Relaxed structures: Fm-3m Co(111) on P-3m1 La2O3(0001)

7 cells of Co(111) on 3 of La2O3(0001), with [2-31] along [1-100]; the film is strained by +3.7% and +3.7% in the plane and −4.1% along its normal. The learned potential PET-MAD placed the film on the substrate, for up to three pairs of terminations. DFT then relaxed up to 6 Å on each side of the interface, with the rest of the substrate held and the rest of the film rigid, and the same atoms of each slab alone.

The strained slab of Fm-3m Co(111) alone (Co42), relaxed in r2SCAN+rVV10:
42
Lattice="0 6.7967 0 -5.8861 -3.3984 0 0 0 23.04" pbc="T T F"
Co -4.191 -0.812 6.638
Co -1.668 -0.326 6.638
Co -5.872 1.13 6.638
Co -3.35 1.615 6.638
Co -0.827 2.101 6.638
Co -5.032 3.557 6.638
Co -2.509 4.043 6.638
Co -5.593 -0.328 8.523
Co -3.07 0.158 8.523
Co -0.548 0.643 8.523
Co -4.752 2.1 8.523
Co -2.229 2.585 8.523
Co -3.911 4.527 8.523
Co -1.389 5.013 8.523
Co -5.315 -1.783 10.522
Co -2.792 -1.298 10.522
Co -4.474 0.644 10.522
Co -1.951 1.13 10.522
Co -3.633 3.072 10.522
Co -1.11 3.557 10.522
Co -0.27 5.984 10.522
Co -4.195 -0.811 12.489
Co -1.672 -0.326 12.489
Co -5.877 1.13 12.489
Co -3.354 1.616 12.489
Co -0.831 2.102 12.489
Co -5.036 3.558 12.489
Co -2.513 4.043 12.489
Co -5.596 -0.326 14.428
Co -3.074 0.159 14.428
Co -0.551 0.645 14.428
Co -4.755 2.102 14.428
Co -2.233 2.587 14.428
Co -3.914 4.529 14.428
Co -1.392 5.014 14.428
Co -5.316 -1.782 16.367
Co -2.793 -1.297 16.367
Co -4.475 0.645 16.367
Co -1.952 1.13 16.367
Co -3.634 3.072 16.367
Co -1.111 3.558 16.367
Co -0.271 5.985 16.367
